Relaxed structures from a DFT study of HCOO adsorbed on Mo(111)

They can include metastable forms and reference structures, such as a clean host or a free molecule. Learned potentials proposed many of the starting structures, and made any amorphous part.

A slab (CHMo84O2), relaxed in rev-vdW-DF2 with the first 42 atoms held:
88
Lattice="11.7814 0 0 -5.8907 10.203 0 0 0 27.5" pbc="T T F"
Mo 9.257 0.486 6
Mo 1.683 1.943 6
Mo 5.891 3.401 6
Mo -1.683 4.859 6
Mo 2.525 6.316 6
Mo 6.732 7.774 6
Mo -0.841 9.231 6
Mo 6.732 0.972 6.909
Mo -0.841 2.429 6.909
Mo 3.366 3.887 6.909
Mo 7.574 5.344 6.909
Mo 0 6.802 6.909
Mo 4.208 8.26 6.909
Mo -3.366 9.717 6.909
Mo 0 0 7.818
Mo 4.208 1.458 7.818
Mo 8.415 2.915 7.818
Mo 0.842 4.373 7.818
Mo 5.049 5.83 7.818
Mo -2.525 7.288 7.818
Mo 1.683 8.745 7.818
Mo 9.257 0.486 8.727
Mo 1.683 1.943 8.727
Mo 5.891 3.401 8.727
Mo -1.683 4.859 8.727
Mo 2.525 6.316 8.727
Mo 6.732 7.774 8.727
Mo -0.841 9.231 8.727
Mo 6.732 0.972 9.636
Mo -0.841 2.429 9.636
Mo 3.366 3.887 9.636
Mo 7.574 5.344 9.636
Mo 0 6.802 9.636
Mo 4.208 8.26 9.636
Mo -3.366 9.717 9.636
Mo 0 0 10.545
Mo 4.208 1.458 10.545
Mo 8.415 2.915 10.545
Mo 0.842 4.373 10.545
Mo 5.049 5.83 10.545
Mo -2.525 7.288 10.545
Mo 1.683 8.745 10.545
Mo 9.258 0.484 11.467
Mo 1.686 1.942 11.467
Mo 5.885 3.403 11.466
Mo -1.685 4.863 11.458
Mo 2.528 6.32 11.465
Mo 6.732 7.772 11.467
Mo -0.838 9.235 11.468
Mo 6.733 0.972 12.408
Mo -0.843 2.426 12.389
Mo 3.36 3.886 12.406
Mo 7.569 5.337 12.396
Mo 0.002 6.797 12.397
Mo 4.206 8.253 12.404
Mo -3.367 9.714 12.403
Mo 4.211 1.465 13.3
Mo 8.411 2.915 13.261
Mo 0.836 4.372 13.262
Mo 5.044 5.822 13.296
Mo -2.531 7.291 13.288
Mo 1.671 8.748 13.295
Mo 5.886 10.201 13.285
Mo -1.689 4.855 14.227
Mo 9.235 0.493 14.272
Mo 1.685 1.962 14.275
Mo 5.915 3.389 14.289
Mo 2.503 6.293 14.285
Mo 6.724 7.771 14.294
Mo -0.854 9.23 14.295
Mo 6.752 0.993 15.043
Mo -0.843 2.414 14.993
Mo 3.335 3.892 15.036
Mo 7.583 5.321 15.022
Mo -0.005 6.771 15.021
Mo 4.189 8.258 15.017
Mo -3.376 9.728 15.021
Mo 4.208 1.455 15.741
Mo 5.041 5.819 15.738
Mo -2.542 7.292 15.729
Mo 1.67 8.735 15.738
Mo 5.889 10.178 15.732
Mo 8.472 2.954 15.835
Mo 0.754 4.362 15.834
O 9.461 3.197 17.682
O -0.176 3.946 17.684
C -1.265 3.618 18.244
H -1.292 3.692 19.348

A slab (CHMo84O2), relaxed in rev-vdW-DF2 with the first 42 atoms held:
88
Lattice="11.7814 0 0 -5.8907 10.203 0 0 0 27.5" pbc="T T F"
Mo 9.257 0.486 6
Mo 1.683 1.943 6
Mo 5.891 3.401 6
Mo -1.683 4.859 6
Mo 2.525 6.316 6
Mo 6.732 7.774 6
Mo -0.841 9.231 6
Mo 6.732 0.972 6.909
Mo -0.841 2.429 6.909
Mo 3.366 3.887 6.909
Mo 7.574 5.344 6.909
Mo 0 6.802 6.909
Mo 4.208 8.26 6.909
Mo -3.366 9.717 6.909
Mo 0 0 7.818
Mo 4.208 1.458 7.818
Mo 8.415 2.915 7.818
Mo 0.842 4.373 7.818
Mo 5.049 5.83 7.818
Mo -2.525 7.288 7.818
Mo 1.683 8.745 7.818
Mo 9.257 0.486 8.727
Mo 1.683 1.943 8.727
Mo 5.891 3.401 8.727
Mo -1.683 4.859 8.727
Mo 2.525 6.316 8.727
Mo 6.732 7.774 8.727
Mo -0.841 9.231 8.727
Mo 6.732 0.972 9.636
Mo -0.841 2.429 9.636
Mo 3.366 3.887 9.636
Mo 7.574 5.344 9.636
Mo 0 6.802 9.636
Mo 4.208 8.26 9.636
Mo -3.366 9.717 9.636
Mo 0 0 10.545
Mo 4.208 1.458 10.545
Mo 8.415 2.915 10.545
Mo 0.842 4.373 10.545
Mo 5.049 5.83 10.545
Mo -2.525 7.288 10.545
Mo 1.683 8.745 10.545
Mo 9.257 0.485 11.463
Mo 1.683 1.942 11.466
Mo 5.89 3.402 11.468
Mo -1.681 4.859 11.466
Mo 2.526 6.316 11.467
Mo 6.729 7.774 11.467
Mo -0.844 9.231 11.463
Mo 6.731 0.96 12.397
Mo -0.84 2.42 12.396
Mo 3.364 3.886 12.398
Mo 7.571 5.34 12.398
Mo 0.003 6.801 12.4
Mo 4.2 8.246 12.37
Mo -3.376 9.716 12.397
Mo 4.205 1.454 13.287
Mo 8.411 2.916 13.292
Mo 0.83 4.374 13.293
Mo 5.035 5.843 13.3
Mo -2.525 7.289 13.293
Mo 1.688 8.737 13.279
Mo 5.875 10.189 13.299
Mo 9.244 0.466 14.236
Mo 1.672 1.939 14.281
Mo 5.879 3.408 14.288
Mo -1.696 4.855 14.286
Mo 2.514 6.343 14.287
Mo 6.716 7.775 14.261
Mo -0.831 9.222 14.276
Mo 6.734 0.953 15.016
Mo -0.848 2.403 15.022
Mo 3.348 3.89 15.016
Mo 7.568 5.355 15.021
Mo 0.001 6.812 15.032
Mo -3.388 9.72 15.021
Mo 4.195 8.258 15.086
Mo 4.197 1.453 15.733
Mo 8.398 2.915 15.733
Mo 0.83 4.357 15.739
Mo -2.53 7.285 15.739
Mo 0.011 0.031 15.789
Mo 5.057 5.757 15.754
Mo 1.611 8.749 15.845
O 4.662 8.938 17.159
O 2.505 9.051 17.768
C 3.725 9.237 17.995
H 4.037 9.667 18.962

A slab (CHMo84O2), relaxed in rev-vdW-DF2 with the first 42 atoms held:
88
Lattice="11.7814 0 0 -5.8907 10.203 0 0 0 27.5" pbc="T T F"
Mo 9.257 0.486 6
Mo 1.683 1.943 6
Mo 5.891 3.401 6
Mo -1.683 4.859 6
Mo 2.525 6.316 6
Mo 6.732 7.774 6
Mo -0.841 9.231 6
Mo 6.732 0.972 6.909
Mo -0.841 2.429 6.909
Mo 3.366 3.887 6.909
Mo 7.574 5.344 6.909
Mo 0 6.802 6.909
Mo 4.208 8.26 6.909
Mo -3.366 9.717 6.909
Mo 0 0 7.818
Mo 4.208 1.458 7.818
Mo 8.415 2.915 7.818
Mo 0.842 4.373 7.818
Mo 5.049 5.83 7.818
Mo -2.525 7.288 7.818
Mo 1.683 8.745 7.818
Mo 9.257 0.486 8.727
Mo 1.683 1.943 8.727
Mo 5.891 3.401 8.727
Mo -1.683 4.859 8.727
Mo 2.525 6.316 8.727
Mo 6.732 7.774 8.727
Mo -0.841 9.231 8.727
Mo 6.732 0.972 9.636
Mo -0.841 2.429 9.636
Mo 3.366 3.887 9.636
Mo 7.574 5.344 9.636
Mo 0 6.802 9.636
Mo 4.208 8.26 9.636
Mo -3.366 9.717 9.636
Mo 0 0 10.545
Mo 4.208 1.458 10.545
Mo 8.415 2.915 10.545
Mo 0.842 4.373 10.545
Mo 5.049 5.83 10.545
Mo -2.525 7.288 10.545
Mo 1.683 8.745 10.545
Mo 9.251 0.484 11.464
Mo 1.687 1.945 11.467
Mo 5.889 3.402 11.468
Mo -1.682 4.858 11.467
Mo 2.527 6.319 11.469
Mo 6.734 7.769 11.468
Mo -0.842 9.232 11.466
Mo 6.73 0.96 12.396
Mo -0.842 2.416 12.393
Mo 3.366 3.883 12.397
Mo 7.573 5.341 12.397
Mo 0 6.805 12.405
Mo 4.211 8.255 12.357
Mo -3.373 9.717 12.401
Mo 4.202 1.455 13.295
Mo 8.408 2.917 13.293
Mo 0.826 4.37 13.296
Mo 5.037 5.857 13.305
Mo -2.52 7.293 13.298
Mo 1.702 8.741 13.309
Mo 5.877 10.181 13.261
Mo 9.274 0.474 14.222
Mo 2.504 6.314 14.236
Mo 6.738 7.8 14.241
Mo 1.654 1.915 14.274
Mo 5.881 3.407 14.28
Mo -1.69 4.864 14.278
Mo -0.835 9.227 14.272
Mo 6.737 0.946 15.022
Mo -0.84 2.394 15.016
Mo 3.348 3.891 15.012
Mo 7.569 5.36 15.02
Mo 0.014 6.822 15.038
Mo -3.39 9.724 15.035
Mo 4.213 8.278 15.101
Mo 4.195 1.456 15.739
Mo 8.4 2.912 15.731
Mo 0.837 4.355 15.737
Mo -2.518 7.283 15.747
Mo 5.076 5.752 15.752
Mo 1.665 8.78 15.822
Mo 11.747 0.049 15.912
O 3.329 8.46 17.101
C 4.636 8.704 17.384
O 5.069 9.915 17.721
H 5.129 7.867 17.909
